Relaxed structures: Cs2AuAs

In Cs2AuAs, a fraction x of the As atoms was replaced by P. Every composition used one cell of 8 atoms with 2 of these sites, and the atoms and the lattice relaxed.

Cs2AuAs (Cmcm), relaxed in PBEsol (Quantum ESPRESSO):
{"group": "Cmcm", "cell": {"a": 10.946, "b": 7.762, "c": 6.578}, "sites": [["As", "4c", 0, 0.2417, 0.75], ["Au", "4a", 0, 0, 0], ["Cs", "8g", 0.1703, 0.3435, 0.25]]}

Cs2AuAs (Cmcm), relaxed in LDA (GPAW):
{"group": "Cmcm", "cell": {"a": 10.786, "b": 7.681, "c": 6.412}, "sites": [["As", "4c", 0, 0.2463, 0.75], ["Au", "4a", 0, 0, 0], ["Cs", "8g", 0.171, 0.345, 0.25]]}

Cs4Au2AsP (Amm2), relaxed in PBEsol (Quantum ESPRESSO):
{"group": "Amm2", "cell": {"a": 6.535, "b": 10.857, "c": 7.677}, "sites": [["As", "2a", 0, 0, 0.7629], ["Au", "4c", 0.2562, 0, 0.0056], ["Cs", "4d", 0, 0.1701, 0.3445], ["Cs", "4e", 0.5, 0.1712, 0.6507], ["P", "2b", 0.5, 0, 0.2357]]}

Cs4Au2AsP (Amm2), relaxed in LDA (GPAW):
{"group": "Amm2", "cell": {"a": 6.374, "b": 10.708, "c": 7.606}, "sites": [["As", "2a", 0, 0, 0.7573], ["Au", "4c", 0.2543, 0, 0.0054], ["Cs", "4d", 0, 0.1708, 0.3461], ["Cs", "4e", 0.5, 0.1718, 0.6499], ["P", "2b", 0.5, 0, 0.24]]}

Cs2AuP (Cmcm), relaxed in PBEsol (Quantum ESPRESSO):
{"group": "Cmcm", "cell": {"a": 10.762, "b": 7.606, "c": 6.469}, "sites": [["Au", "4a", 0, 0, 0], ["Cs", "8g", 0.1711, 0.3502, 0.25], ["P", "4c", 0, 0.2314, 0.75]]}

Cs2AuP (Cmcm), relaxed in LDA (GPAW):
{"group": "Cmcm", "cell": {"a": 10.626, "b": 7.537, "c": 6.324}, "sites": [["Au", "4a", 0, 0, 0], ["Cs", "8g", 0.1716, 0.351, 0.25], ["P", "4c", 0, 0.2366, 0.75]]}
